Relaxed point defects in Ti3O8Tl4 (P-3m1)

Each is one defect in a periodic cell, named by the atoms that it adds and removes. Nearby atoms may have rearranged, and its site needn't be the most stable one. Unless it was free, the lattice is the bulk crystal's, which may come from another functional.

Ti in place of one O atom (O31Ti13Tl16, charge +5, atomic moments summing to 0.4 μB), relaxed in r2SCAN+rVV10:
60
Lattice="-2.9854 5.1708 -8.7308 -2.9854 5.1708 8.7308 5.9707 10.3416 0" pbc="T T T"
Ti -1.536 7.806 -8.496
Tl 3.032 15.421 -6.162
Tl 0.111 10.373 -6.134
Tl 3.04 12.064 -5.647
Tl -0.107 7.001 -5.398
Tl -3.583 8.207 -3.4
Tl 0.162 14.084 -3.281
Tl 2.844 8.702 -3.17
Tl -1.577 11.092 -2.967
Tl -2.819 5.105 -2.467
O -2.905 7.14 -1.173
O -4.368 9.414 -1.166
O 1.575 9.447 -1.17
O -1.343 14.603 -1.2
O 2.97 7.049 -1.091
O 4.34 9.408 -1.113
O 1.382 14.471 -1.117
O 0.053 17.212 -1.116
O 0.045 6.833 -0.958
O -1.511 9.649 -0.88
O -2.923 12.043 -0.911
O -0.131 12.02 -0.899
O 3.071 12.078 -0.941
O 0.029 1.861 -0.811
O -1.363 4.227 -0.841
O 1.392 4.238 -0.839
Ti 0.236 10.227 -0.275
Ti -1.519 7.691 -0.075
Ti -3.237 10.275 -0.082
Ti -1.546 13.193 -0.108
Ti -1.421 18.052 -0.087
Ti 3.185 10.317 0.028
Ti 1.554 12.992 0.005
Ti 0.076 15.546 -0.016
Ti 1.504 18.045 -0.003
Ti -1.476 2.58 0.126
Ti -0.004 5.176 0.107
Ti 1.612 7.609 0.07
O 0.062 8.701 0.909
O 1.461 11.119 0.926
O 0.041 18.788 0.95
O -3.02 8.619 0.952
O 3.042 8.594 0.971
O -0.012 13.828 0.956
O -1.316 16.429 0.954
O 1.444 16.415 0.954
O -1.372 6.246 1.096
O 0.024 3.458 1.222
O 1.354 6.188 1.217
O 4.293 11.231 1.192
O -4.206 11.256 1.194
O 2.891 13.532 1.184
O -2.867 13.581 1.17
Tl -2.957 5.137 2.584
Tl -0.243 10.513 2.893
Tl -0.154 7.185 3.053
Tl 2.814 11.901 3.132
Tl -2.97 8.593 5.758
Tl -3.069 5.337 6.209
Tl -0.156 10.359 6.236

Ti in place of one Tl atom (O32Ti13Tl15, charge +3), loosely relaxed in r2SCAN+rVV10:
60
Lattice="-2.9854 5.1708 -8.7308 -2.9854 5.1708 8.7308 5.9707 10.3416 0" pbc="T T T"
Ti -1.448 7.834 -8.715
Ti 1.444 12.849 -8.708
Ti 2.984 15.507 -8.33
Tl -0.048 10.361 -6.149
Tl -0.284 6.743 -5.57
Tl 2.975 12.358 -5.581
Tl -3.023 8.672 -3.097
Tl -0.029 13.77 -2.93
Tl 0.01 10.442 -2.498
Tl 2.906 15.457 -2.55
O 1.358 4.145 -1.122
O -1.349 4.151 -1.139
O 0.012 6.894 -1.123
O -3.051 7.088 -1.141
O 3.045 7.105 -1.109
O -1.697 9.436 -1.111
O 1.7 9.438 -1.104
O 0.005 1.649 -0.877
O -4.535 9.513 -0.872
O 4.534 9.515 -0.871
O -2.959 12.065 -0.922
O 2.965 12.071 -0.934
O -0.003 12.201 -0.859
O -1.377 14.573 -0.862
O 1.37 14.583 -0.891
O -0.007 17.214 -0.939
Ti 0.008 5.196 -0.061
Ti -1.464 7.738 -0.069
Ti -1.531 2.674 0.01
Ti -4.421 7.67 0.004
Ti 1.48 7.755 -0.03
Ti -2.89 10.324 0.04
Ti 2.894 10.336 0.031
Ti 1.484 12.936 0.13
Ti -0.004 15.498 0.132
Ti -1.484 12.925 0.155
O -1.372 6.094 0.919
O 1.37 6.101 0.945
O -0.007 8.477 0.944
O 0.001 3.509 0.985
O -2.927 8.566 0.989
O 2.933 8.588 1.011
O -4.476 11.198 1.135
O 4.479 11.208 1.133
O 0.001 18.954 1.131
O -1.706 11.24 1.189
O 1.7 11.249 1.171
O -3.056 13.58 1.176
O 3.062 13.593 1.156
O 0.012 13.795 1.176
O -1.355 16.533 1.166
O 1.351 16.537 1.159
Tl -2.936 5.202 2.526
Tl 0.002 10.288 2.591
Tl -0.009 6.891 3.014
Tl 3.229 11.93 3.15
Tl -2.973 8.55 5.628
Tl 0.047 13.828 5.634
Tl 2.979 15.508 5.977
Tl 0.091 10.312 6.23

Tl in place of one O atom (O31Ti12Tl17, charge +1), loosely relaxed in r2SCAN+rVV10:
60
Lattice="-2.9854 5.1708 -8.7308 -2.9854 5.1708 8.7308 5.9707 10.3416 0" pbc="T T T"
Tl -0.014 10.394 -6.278
Tl 2.908 15.435 -6.305
Tl 2.984 12.111 -5.759
Tl -0.255 6.976 -5.572
Tl -2.822 8.649 -3.238
Tl 2.799 8.659 -3.114
Tl 0.239 13.501 -3.045
Tl -0.095 10.374 -2.462
Tl 2.944 15.51 -2.538
O -4.44 9.407 -1.293
O -3.005 7.129 -1.2
O -1.418 14.62 -1.25
O -0.09 17.223 -1.159
O -1.389 4.229 -1.079
O -0.071 6.912 -1.052
O 2.877 7.062 -1.086
O 4.228 9.408 -1.132
O 1.303 14.503 -1.059
O -0.029 1.878 -1.028
O 1.356 4.234 -1.028
O 1.53 9.419 -1.045
O -2.984 12.058 -1.006
O 2.895 12.094 -1.028
O -1.647 9.551 -0.875
O -0.153 12.139 -0.815
Ti -3.272 10.303 -0.243
Ti -1.608 13.181 -0.186
Ti 4.38 7.737 -0.094
Ti 2.958 10.387 -0.057
Ti 0.011 15.578 -0.108
Ti 1.403 18.085 -0.111
Ti 1.368 2.627 0.043
Ti -0.04 5.217 -0.001
Ti -1.616 7.737 -0.021
Ti 1.391 7.793 -0.029
Ti 4.36 12.951 -0.045
Ti 1.382 12.946 0.183
O -3.168 8.615 0.924
O 1.346 16.47 0.889
O -0.047 18.83 0.889
O -0.036 3.464 1.041
O -1.461 6.124 0.987
O 2.937 8.627 1.018
O -4.307 11.255 1.049
O 4.296 11.287 0.991
O -0.119 13.896 1.001
O -1.387 16.47 0.965
O 1.271 6.137 1.056
O -0.094 8.455 1.062
O 1.546 11.244 1.075
O -2.975 13.559 1.098
O 2.931 13.626 1.086
Tl -0.657 10.585 1.715
Tl 2.929 15.559 2.519
Tl -0.06 6.985 3.124
Tl 2.031 9.809 3.193
Tl 3.741 12.436 3.361
Tl -2.991 8.63 5.706
Tl -0.11 10.442 6.084
Tl 2.798 15.588 6.11

Tl in place of one O atom (O31Ti12Tl17, charge +3), loosely relaxed in r2SCAN+rVV10:
60
Lattice="-2.9854 5.1708 -8.7308 -2.9854 5.1708 8.7308 5.9707 10.3416 0" pbc="T T T"
Tl -0.004 10.376 -6.295
Tl 2.979 15.487 -6.291
Tl 2.887 12.117 -5.738
Tl -0.077 6.966 -5.581
Tl -2.973 8.547 -3.179
Tl 2.844 8.736 -3.108
Tl 0.407 13.563 -3.008
Tl -2.931 5.196 -2.496
Tl -0.129 10.354 -2.479
O -4.443 9.414 -1.25
O -1.369 14.628 -1.312
O -2.986 7.125 -1.119
O 2.875 7.111 -1.13
O 4.233 9.461 -1.099
O -0.059 17.265 -1.146
O -0.004 1.872 -0.974
O -1.366 4.229 -1.031
O 1.368 4.245 -1.013
O -0.073 6.927 -1.024
O 1.513 9.477 -0.996
O -2.965 12.055 -1.012
O 2.919 12.114 -0.986
O 1.362 14.545 -1.046
O -1.64 9.536 -0.874
O -0.096 12.142 -0.85
Ti -3.262 10.304 -0.22
Ti -1.583 13.186 -0.249
Ti 1.399 7.776 -0.068
Ti 4.395 7.787 -0.104
Ti -0.033 15.6 -0.091
Ti 1.392 18.089 -0.075
Ti -0.017 5.208 -0.024
Ti 2.936 10.408 -0.04
Ti 4.456 12.925 -0.004
Ti 1.429 2.651 0.076
Ti -1.622 7.757 0.056
Ti 1.446 13.035 0.129
O -1.423 16.467 0.907
O 1.303 16.482 0.931
O -0.059 18.834 0.92
O -1.433 6.134 1.042
O 1.294 6.154 1.046
O -3.15 8.639 0.959
O 2.958 8.617 1.013
O -0.109 13.917 0.961
O 0.003 3.469 1.071
O -0.036 8.498 1.142
O -4.261 11.281 1.084
O 4.286 11.307 1.065
O -2.925 13.592 1.054
O 2.945 13.67 1.106
O 1.592 11.288 1.19
Tl -0.655 10.722 1.431
Tl 2.847 15.598 2.487
Tl 1.778 9.275 3.002
Tl -0.155 6.667 3.071
Tl 3.133 12.273 3.105
Tl -3.002 8.607 5.682
Tl -0.14 10.455 6.077
Tl 2.812 15.607 6.134

Tl in place of one O atom (O31Ti12Tl17, charge -1), loosely relaxed in r2SCAN+rVV10:
60
Lattice="-2.9854 5.1708 -8.7308 -2.9854 5.1708 8.7308 5.9707 10.3416 0" pbc="T T T"
Tl 0.016 10.367 -6.208
Tl 2.933 15.49 -6.242
Tl 0.047 7.059 -5.654
Tl 2.89 12.052 -5.619
Tl -2.939 8.582 -3.01
Tl 0.071 13.732 -3.034
Tl -3.004 5.237 -2.486
Tl -0.084 10.301 -2.448
O -1.331 4.218 -1.074
O 1.325 4.191 -1.076
O -0.036 6.971 -1.072
O 2.968 7.094 -1.115
O 4.332 9.421 -1.079
O -2.938 12 -1.061
O 2.908 12.032 -1.123
O -1.34 14.533 -1.106
O 1.357 14.561 -1.06
O 0.035 17.26 -1.073
O 0 1.897 -1.043
O 1.6 9.417 -1.032
O -0.001 12.193 -1.019
O -2.969 7.019 -0.901
O -4.324 9.411 -0.934
O -1.605 9.399 -0.858
Ti 0.019 5.3 -0.229
Ti -4.361 12.844 -0.179
Ti 4.327 12.847 -0.242
Ti 1.495 7.772 0.027
Ti 2.96 10.312 0.044
Ti -1.48 12.928 0.02
Ti -0.013 15.526 -0.038
Ti 1.466 18.083 0.027
Ti 1.45 12.926 0.065
Ti -1.523 7.752 0.165
Ti -2.965 10.288 0.152
O 1.392 6.071 0.945
O -1.41 16.435 0.931
O 2.988 8.616 1.025
O 4.339 11.316 0.984
O 3.024 13.627 0.994
O -3.007 13.667 0.98
O -0.014 13.8 1.037
O -1.276 6.024 1.094
O 0.043 8.412 1.131
O -1.64 11.332 1.135
O 1.632 11.285 1.065
O -4.36 11.354 1.093
O 1.286 16.439 1.075
O -0.042 18.777 1.063
O -2.983 8.609 1.175
Tl -0.152 3.564 2.344
Tl 2.905 15.527 2.535
Tl 0.006 10.328 2.628
Tl 0.201 6.86 3.142
Tl 3.025 12.111 3.144
Tl -3.053 8.539 5.51
Tl -0.022 13.87 5.695
Tl -2.908 5.121 6.249
Tl 0.018 10.348 6.201
Ti 1.493 12.915 8.674

Tl in place of one O atom (O31Ti12Tl17, charge -3), loosely relaxed in r2SCAN+rVV10:
60
Lattice="-2.9854 5.1708 -8.7308 -2.9854 5.1708 8.7308 5.9707 10.3416 0" pbc="T T T"
Tl 0.009 10.336 -6.223
Tl 2.979 15.467 -6.163
Tl 2.876 11.991 -5.651
Tl 0.111 7.126 -5.598
Tl -3.223 8.496 -3.337
Tl 0.099 13.782 -3.054
Tl -2.892 5.277 -2.531
Tl -0.198 10.227 -2.517
O 2.971 7.087 -1.152
O -1.334 14.542 -1.165
O 1.617 9.405 -1.137
O 4.354 9.416 -1.094
O 2.973 12.056 -1.104
O -0.005 12.208 -1.142
O 1.372 14.582 -1.116
O 0.034 17.262 -1.087
O -0.048 6.923 -1.042
O -2.987 11.999 -1.037
O 0.005 1.901 -0.94
O -1.331 4.243 -0.935
O 1.325 4.211 -0.922
O -1.65 9.388 -0.876
O -2.984 6.993 -0.846
O -4.393 9.441 -0.845
Ti -4.365 12.883 -0.061
Ti 4.384 12.898 -0.14
Ti -0.009 15.509 -0.071
Ti 0.03 5.311 -0.048
Ti 1.458 7.833 -0.037
Ti 2.997 10.343 0
Ti -1.459 12.87 -0.039
Ti 1.478 12.918 -0.002
Ti 1.438 18.079 0.018
Ti -1.562 7.774 0.137
Ti -3 10.288 0.138
O 1.566 11.252 0.941
O -1.426 16.408 0.895
O 1.428 6.158 0.998
O 2.97 8.625 0.982
O 2.926 13.603 1.034
O -2.907 13.666 0.992
O -0.003 13.776 0.971
O 0.055 8.482 1.069
O -1.583 11.324 1.071
O 4.281 11.26 1.051
O 1.263 16.417 1.075
O -0.074 18.74 1.083
O -1.265 6.12 1.199
O -2.986 8.617 1.19
O -4.296 11.351 1.2
Tl -0.082 3.384 2.417
Tl 0.043 10.369 2.56
Tl 2.952 15.519 2.557
Tl 0.28 6.901 3.136
Tl 3.071 12.116 3.159
Tl -3.094 8.532 5.565
Tl 0.051 13.87 5.682
Tl -2.864 5.197 6.209
Tl -0.08 10.3 6.236
Ti 1.472 12.905 8.682

Tl in place of one O atom (O31Ti12Tl17, charge +2, atomic moments summing to 0.4 μB), loosely relaxed in r2SCAN+rVV10:
60
Lattice="-2.9854 5.1708 -8.7308 -2.9854 5.1708 8.7308 5.9707 10.3416 0" pbc="T T T"
Tl -0.015 10.389 -6.285
Tl 2.945 15.448 -6.309
Tl 2.944 12.096 -5.758
Tl -0.144 6.959 -5.585
Tl -2.929 8.598 -3.226
Tl 2.826 8.699 -3.103
Tl 0.362 13.486 -3.002
Tl -2.983 5.18 -2.515
Tl -0.126 10.349 -2.462
O -4.447 9.413 -1.28
O -1.391 14.614 -1.293
O -3 7.131 -1.174
O -0.074 17.241 -1.166
O -1.381 4.236 -1.056
O 2.871 7.087 -1.118
O 4.229 9.435 -1.118
O -0.023 1.882 -0.998
O 1.362 4.241 -1.007
O -0.071 6.923 -1.037
O 1.519 9.453 -1.015
O -2.984 12.058 -1.006
O 2.909 12.104 -1.007
O 1.329 14.511 -1.05
O -1.651 9.547 -0.871
O -0.139 12.122 -0.807
Ti -3.275 10.298 -0.234
Ti -1.608 13.182 -0.22
Ti 4.372 7.745 -0.093
Ti 1.382 7.798 -0.053
Ti 2.968 10.401 -0.05
Ti -0.002 15.586 -0.125
Ti 1.385 18.081 -0.1
Ti -0.022 5.216 0.009
Ti -1.629 7.739 0.008
Ti 4.391 12.958 -0.04
Ti 1.385 2.638 0.068
Ti 1.402 12.98 0.196
O -3.167 8.626 0.932
O -1.409 16.459 0.922
O 1.325 16.473 0.898
O -0.059 18.825 0.899
O -1.452 6.137 1.013
O 2.953 8.615 1.015
O 4.291 11.3 1.029
O -0.117 13.913 0.983
O -0.025 3.473 1.062
O 1.277 6.15 1.056
O -0.071 8.481 1.09
O -4.287 11.264 1.071
O 1.57 11.273 1.134
O -2.953 13.572 1.081
O 2.938 13.651 1.097
Tl -0.651 10.661 1.525
Tl 2.897 15.589 2.516
Tl -0.098 6.894 3.106
Tl 1.988 9.543 3.132
Tl 3.495 12.368 3.251
Tl -2.99 8.63 5.698
Tl -0.127 10.439 6.08
Tl 2.799 15.608 6.119

Tl in place of one O atom (O31Ti12Tl17, charge -2, atomic moments summing to 0.5 μB), relaxed in r2SCAN+rVV10:
60
Lattice="-2.9854 5.1708 -8.7308 -2.9854 5.1708 8.7308 5.9707 10.3416 0" pbc="T T T"
Tl 0.008 10.336 -6.207
Tl 2.969 15.457 -6.193
Tl 0.089 7.121 -5.601
Tl 2.891 11.995 -5.645
Tl -3.104 8.581 -3.172
Tl 0.088 13.759 -3.052
Tl -2.94 5.277 -2.497
Tl -0.15 10.254 -2.49
O -0.045 6.942 -1.056
O 2.97 7.085 -1.137
O 1.613 9.406 -1.098
O 4.35 9.414 -1.078
O -2.965 11.998 -1.055
O 2.952 12.038 -1.099
O -0.008 12.201 -1.104
O -1.327 14.546 -1.149
O 1.376 14.569 -1.098
O 0.037 17.257 -1.078
O -0.001 1.902 -0.987
O -1.342 4.237 -0.979
O 1.307 4.212 -1.008
O -2.981 7.025 -0.882
O -4.375 9.441 -0.868
O -1.637 9.401 -0.867
Ti 4.369 12.887 -0.172
Ti 0.019 5.32 -0.107
Ti -4.353 12.884 -0.136
Ti -0.008 15.501 -0.065
Ti 1.468 7.819 -0.019
Ti 2.995 10.327 0.025
Ti -1.461 12.893 -0.013
Ti 1.466 12.904 0.019
Ti 1.435 18.083 0.021
Ti -1.561 7.782 0.148
Ti -2.996 10.295 0.154
O -1.409 16.411 0.915
O 1.409 6.118 0.977
O 2.976 8.609 1.004
O 1.589 11.258 0.991
O 4.305 11.277 1.039
O 2.952 13.604 1.021
O -2.945 13.684 0.959
O -0.003 13.781 0.995
O 0.05 8.454 1.092
O -1.613 11.338 1.095
O 1.285 16.425 1.071
O -0.063 18.747 1.077
O -1.278 6.089 1.154
O -2.987 8.622 1.191
O -4.331 11.379 1.153
Tl -0.034 3.352 2.397
Tl 2.941 15.5 2.519
Tl 0.018 10.36 2.578
Tl 0.251 6.892 3.111
Tl 3.052 12.101 3.149
Tl -3.106 8.548 5.557
Tl 0.028 13.873 5.683
Tl -2.893 5.17 6.243
Tl -0.038 10.326 6.221
Ti 1.465 12.892 8.687

Tl in place of one O atom (O31Ti12Tl17, charge -4, atomic moments summing to 0.6 μB), loosely relaxed in r2SCAN+rVV10:
60
Lattice="-2.9854 5.1708 -8.7308 -2.9854 5.1708 8.7308 5.9707 10.3416 0" pbc="T T T"
Tl -0.014 10.319 -6.201
Tl 2.994 15.48 -6.148
Tl 2.855 11.981 -5.682
Tl 0.074 7.074 -5.565
Tl -3.258 8.481 -3.38
Tl 0.107 13.788 -3.063
Tl -2.857 5.268 -2.533
Tl -0.187 10.234 -2.531
O 2.974 7.082 -1.174
O 1.62 9.408 -1.157
O 0.004 12.212 -1.166
O -1.334 14.549 -1.186
O 4.357 9.421 -1.095
O 2.971 12.054 -1.084
O 1.382 14.585 -1.112
O 0.037 17.262 -1.089
O -0.046 6.931 -1.03
O -2.978 12.001 -1.028
O 0.007 1.892 -0.872
O -1.335 4.243 -0.878
O 1.32 4.209 -0.894
O -2.984 6.99 -0.864
O -4.396 9.441 -0.861
O -1.651 9.386 -0.922
Ti 4.387 12.896 -0.105
Ti -0.009 15.5 -0.077
Ti 0.031 5.304 -0.017
Ti 1.452 7.836 -0.038
Ti 2.988 10.337 0.003
Ti -4.367 12.886 -0.025
Ti -1.457 12.865 -0.04
Ti 1.471 12.915 0.001
Ti 1.445 18.083 0.007
Ti -1.56 7.783 0.112
Ti -2.991 10.286 0.113
O 1.555 11.246 0.928
O -1.428 16.408 0.885
O 1.44 6.184 1.004
O 2.978 8.612 0.983
O -1.56 11.313 1.048
O -2.877 13.667 0.992
O -0.007 13.787 0.972
O 0.057 8.504 1.05
O 4.261 11.24 1.072
O 2.904 13.601 1.051
O 1.262 16.42 1.07
O -0.073 18.739 1.076
O -1.28 6.163 1.204
O -2.989 8.616 1.17
O -4.26 11.315 1.207
Tl -0.047 3.395 2.385
Tl 0.049 10.377 2.56
Tl 2.968 15.532 2.569
Tl 0.224 6.898 3.153
Tl 3.118 12.153 3.19
Tl -3.113 8.523 5.552
Tl 0.052 13.873 5.676
Tl -2.862 5.228 6.211
Tl -0.115 10.278 6.232
Ti 1.463 12.906 8.675
